Relaxed structures from a DFT study of TiI4 adsorbed on Si(100)-(2×1), with one Cl on each dimer atom

They can include metastable forms and reference structures, such as a clean host or a free molecule. Learned potentials proposed many of the starting structures, and made any amorphous part.

A slab (Cl8H16I4Si56Ti), relaxed in r2SCAN+rVV10 with the first 32 atoms held:
85
Lattice="10.8715 0 0 0 10.8715 0 0 0 32" pbc="T T F"
H 0.805 0.805 5.004
H 6.24 0.804 5
H 1.913 1.913 5.004
H 7.35 1.914 5
H 3.523 3.523 5.004
H 8.958 3.522 5
H 4.63 4.63 5.004
H 10.068 4.632 5
H 0.804 6.24 5
H 6.241 6.241 5.004
H 7.348 7.348 5.004
H 1.914 7.35 5
H 3.522 8.958 5
H 8.959 8.959 5.004
H 4.632 10.068 5
H 10.066 10.066 5.004
Si 0 0 5.927
Si 5.436 0 5.927
Si 2.718 2.718 5.927
Si 8.154 2.718 5.927
Si 0 5.436 5.927
Si 5.436 5.436 5.927
Si 2.718 8.154 5.927
Si 8.154 8.154 5.927
Si 4.077 1.359 7.286
Si 9.513 1.359 7.286
Si 1.359 4.077 7.286
Si 6.795 4.077 7.286
Si 4.077 6.795 7.286
Si 9.513 6.795 7.286
Si 1.359 9.513 7.286
Si 6.795 9.513 7.286
Si 8.132 0.022 8.644
Si 5.458 2.696 8.643
Si 10.85 2.74 8.643
Si 8.176 5.414 8.642
Si 2.696 5.458 8.643
Si 0.021 8.133 8.643
Si 5.414 8.176 8.643
Si 2.74 10.85 8.642
Si 1.358 1.357 9.922
Si 4.076 4.076 9.921
Si 6.796 6.795 9.921
Si 9.513 9.513 9.925
Si 6.795 1.359 10.079
Si 9.511 4.076 10.077
Si 1.358 6.795 10.077
Si 4.077 9.514 10.077
Si 0 0 11.248
Si 2.718 2.714 11.243
Si 5.437 5.435 11.24
Si 8.154 8.153 11.246
Si 5.436 0.001 11.476
Si 8.154 2.717 11.476
Si 10.869 5.436 11.472
Si 2.716 8.156 11.472
Si 9.578 1.293 12.73
Si 4.011 1.424 12.729
Si 1.421 4.008 12.717
Si 6.726 4.141 12.725
Si 4.143 6.731 12.716
Si 9.447 6.86 12.728
Si 6.86 9.447 12.727
Si 1.292 9.577 12.729
Si 2.215 0.501 13.943
Si 0.506 2.215 13.942
Si 4.926 3.227 13.94
Si 3.215 4.937 13.922
Si 7.647 5.938 13.936
Si 5.937 7.649 13.936
Si 10.368 8.655 13.945
Si 8.657 10.367 13.942
Cl 2.695 5.462 15.842
Cl 2.71 0.002 15.879
Cl 0.022 2.723 15.878
Cl 5.412 2.741 15.882
Cl 8.137 5.439 15.874
Cl 5.435 8.136 15.873
Cl 10.864 8.156 15.88
Cl 8.156 10.868 15.876
I 10.574 5.371 18.816
I 2.864 8.036 18.859
I 3.557 3.953 19.368
Ti 1.966 5.873 19.859
I 1.702 6.142 22.372

A slab (Cl8H16I4Si56Ti), relaxed in r2SCAN+rVV10 with the first 32 atoms held:
85
Lattice="10.8715 0 0 0 10.8715 0 0 0 32" pbc="T T F"
H 0.805 0.805 5.004
H 6.24 0.804 5
H 1.913 1.913 5.004
H 7.35 1.914 5
H 3.523 3.523 5.004
H 8.958 3.522 5
H 4.63 4.63 5.004
H 10.068 4.632 5
H 0.804 6.24 5
H 6.241 6.241 5.004
H 7.348 7.348 5.004
H 1.914 7.35 5
H 3.522 8.958 5
H 8.959 8.959 5.004
H 4.632 10.068 5
H 10.066 10.066 5.004
Si 0 0 5.927
Si 5.436 0 5.927
Si 2.718 2.718 5.927
Si 8.154 2.718 5.927
Si 0 5.436 5.927
Si 5.436 5.436 5.927
Si 2.718 8.154 5.927
Si 8.154 8.154 5.927
Si 4.077 1.359 7.286
Si 9.513 1.359 7.286
Si 1.359 4.077 7.286
Si 6.795 4.077 7.286
Si 4.077 6.795 7.286
Si 9.513 6.795 7.286
Si 1.359 9.513 7.286
Si 6.795 9.513 7.286
Si 8.132 0.022 8.642
Si 5.455 2.699 8.644
Si 10.85 2.74 8.644
Si 8.177 5.415 8.641
Si 2.697 5.457 8.644
Si 0.024 8.13 8.643
Si 5.414 8.176 8.643
Si 2.74 10.849 8.641
Si 1.359 1.356 9.921
Si 4.075 4.079 9.928
Si 6.798 6.795 9.92
Si 9.514 9.512 9.92
Si 6.794 1.36 10.075
Si 9.515 4.081 10.077
Si 1.361 6.793 10.081
Si 4.073 9.511 10.077
Si 2.712 2.716 11.246
Si 5.438 5.442 11.245
Si 8.157 8.153 11.242
Si 0.001 10.868 11.242
Si 5.432 0 11.469
Si 8.154 2.722 11.469
Si 0.002 5.437 11.481
Si 2.717 8.152 11.481
Si 9.579 1.298 12.714
Si 4.01 1.424 12.723
Si 1.423 4.007 12.733
Si 6.73 4.144 12.723
Si 4.147 6.731 12.733
Si 9.451 6.866 12.731
Si 6.856 9.447 12.714
Si 1.288 9.575 12.731
Si 2.217 0.499 13.935
Si 0.5 2.204 13.944
Si 4.935 3.219 13.936
Si 3.223 4.931 13.934
Si 7.655 5.937 13.935
Si 5.95 7.654 13.944
Si 10.347 8.679 13.946
Si 8.64 10.386 13.923
Cl 8.131 0.023 15.852
Cl 10.851 2.644 15.887
Cl 5.446 2.708 15.863
Cl 8.172 5.427 15.864
Cl 5.512 8.175 15.888
Cl 10.772 8.253 15.914
Cl 2.727 10.853 15.864
I 2.622 5.533 16.226
I 2.957 2.251 19.073
I 5.906 5.172 19.08
Cl 2.216 5.947 19.928
Ti 3.742 4.405 20.168
I 4.145 3.993 22.643

A slab (Cl8H16I4Si56Ti), relaxed in r2SCAN+rVV10 with the first 32 atoms held:
85
Lattice="10.8715 0 0 0 10.8715 0 0 0 32" pbc="T T F"
H 0.805 0.805 5.004
H 6.24 0.804 5
H 1.913 1.913 5.004
H 7.35 1.914 5
H 3.523 3.523 5.004
H 8.958 3.522 5
H 4.63 4.63 5.004
H 10.068 4.632 5
H 0.804 6.24 5
H 6.241 6.241 5.004
H 7.348 7.348 5.004
H 1.914 7.35 5
H 3.522 8.958 5
H 8.959 8.959 5.004
H 4.632 10.068 5
H 10.066 10.066 5.004
Si 0 0 5.927
Si 5.436 0 5.927
Si 2.718 2.718 5.927
Si 8.154 2.718 5.927
Si 0 5.436 5.927
Si 5.436 5.436 5.927
Si 2.718 8.154 5.927
Si 8.154 8.154 5.927
Si 4.077 1.359 7.286
Si 9.513 1.359 7.286
Si 1.359 4.077 7.286
Si 6.795 4.077 7.286
Si 4.077 6.795 7.286
Si 9.513 6.795 7.286
Si 1.359 9.513 7.286
Si 6.795 9.513 7.286
Si 8.13 0.024 8.643
Si 5.457 2.697 8.645
Si 10.849 2.74 8.643
Si 8.175 5.414 8.642
Si 2.699 5.455 8.644
Si 0.023 8.132 8.643
Si 5.414 8.177 8.643
Si 2.74 10.85 8.642
Si 1.36 1.36 9.921
Si 4.079 4.075 9.93
Si 6.794 6.794 9.92
Si 9.511 9.514 9.919
Si 6.794 1.361 10.081
Si 9.509 4.075 10.077
Si 1.362 6.793 10.075
Si 4.08 9.517 10.077
Si 10.87 0.001 11.239
Si 2.719 2.712 11.249
Si 8.153 8.154 11.238
Si 5.442 5.436 11.251
Si 5.435 0.004 11.481
Si 8.149 2.72 11.481
Si 0.001 5.431 11.468
Si 2.724 8.153 11.469
Si 9.581 1.294 12.724
Si 4.011 1.427 12.741
Si 1.423 4.009 12.723
Si 6.727 4.144 12.741
Si 4.147 6.734 12.726
Si 9.448 6.858 12.711
Si 6.863 9.447 12.723
Si 1.297 9.577 12.712
Si 2.208 0.495 13.94
Si 0.504 2.213 13.94
Si 3.211 4.944 13.936
Si 7.66 5.946 13.941
Si 5.944 7.653 13.944
Si 10.379 8.648 13.922
Si 8.673 10.355 13.924
Si 4.922 3.232 13.955
Cl 0 2.708 15.873
Cl 2.679 5.474 15.852
Cl 8.204 5.488 15.873
Cl 5.454 8.156 15.881
Cl 10.866 8.155 15.861
Cl 2.655 10.824 15.877
Cl 8.207 10.801 15.878
I 5.481 2.668 16.27
Cl 8.613 3.148 18.668
I 10.753 10.83 18.96
I 6.602 10.805 19.349
Ti 8.733 1.271 19.761
I 8.962 1.747 22.247

A slab (Cl8H16I4Si56Ti), relaxed in r2SCAN+rVV10 with the first 32 atoms held:
85
Lattice="10.8715 0 0 0 10.8715 0 0 0 32" pbc="T T F"
H 0.805 0.805 5.004
H 6.24 0.804 5
H 1.913 1.913 5.004
H 7.35 1.914 5
H 3.523 3.523 5.004
H 8.958 3.522 5
H 4.63 4.63 5.004
H 10.068 4.632 5
H 0.804 6.24 5
H 6.241 6.241 5.004
H 7.348 7.348 5.004
H 1.914 7.35 5
H 3.522 8.958 5
H 8.959 8.959 5.004
H 4.632 10.068 5
H 10.066 10.066 5.004
Si 0 0 5.927
Si 5.436 0 5.927
Si 2.718 2.718 5.927
Si 8.154 2.718 5.927
Si 0 5.436 5.927
Si 5.436 5.436 5.927
Si 2.718 8.154 5.927
Si 8.154 8.154 5.927
Si 4.077 1.359 7.286
Si 9.513 1.359 7.286
Si 1.359 4.077 7.286
Si 6.795 4.077 7.286
Si 4.077 6.795 7.286
Si 9.513 6.795 7.286
Si 1.359 9.513 7.286
Si 6.795 9.513 7.286
Si 8.132 0.022 8.643
Si 5.455 2.699 8.643
Si 10.85 2.74 8.644
Si 8.176 5.415 8.642
Si 2.697 5.457 8.645
Si 0.024 8.13 8.642
Si 5.414 8.175 8.645
Si 2.739 10.849 8.642
Si 1.36 1.358 9.922
Si 4.077 4.079 9.929
Si 6.796 6.794 9.923
Si 9.514 9.509 9.919
Si 6.792 1.361 10.075
Si 9.515 4.083 10.079
Si 1.36 6.795 10.082
Si 4.072 9.51 10.079
Si 2.715 2.718 11.248
Si 8.159 8.151 11.244
Si 0.002 10.866 11.24
Si 5.437 5.442 11.251
Si 5.429 0.002 11.469
Si 8.15 2.726 11.467
Si 0.002 5.441 11.484
Si 2.716 8.152 11.485
Si 9.575 1.298 12.703
Si 4.008 1.423 12.728
Si 1.427 4.013 12.732
Si 6.731 4.147 12.729
Si 4.144 6.73 12.739
Si 9.449 6.866 12.739
Si 6.855 9.447 12.709
Si 1.288 9.577 12.735
Si 2.209 0.505 13.941
Si 0.493 2.21 13.926
Si 4.938 3.217 13.939
Si 3.225 4.928 13.949
Si 7.652 5.941 13.949
Si 5.946 7.66 13.943
Si 10.346 8.682 13.95
Si 8.638 10.388 13.918
Cl 8.122 0.031 15.845
Cl 2.689 0.018 15.884
Cl 5.46 2.696 15.863
Cl 10.815 2.669 15.855
Cl 8.156 5.44 15.883
Cl 5.491 8.208 15.876
Cl 10.773 8.264 15.921
I 2.636 5.494 16.255
Cl 10.646 4.244 18.979
I 10.326 0.374 19.094
I 3.102 2.321 19.123
Ti 0.677 2.466 19.861
I 0.572 2.638 22.395
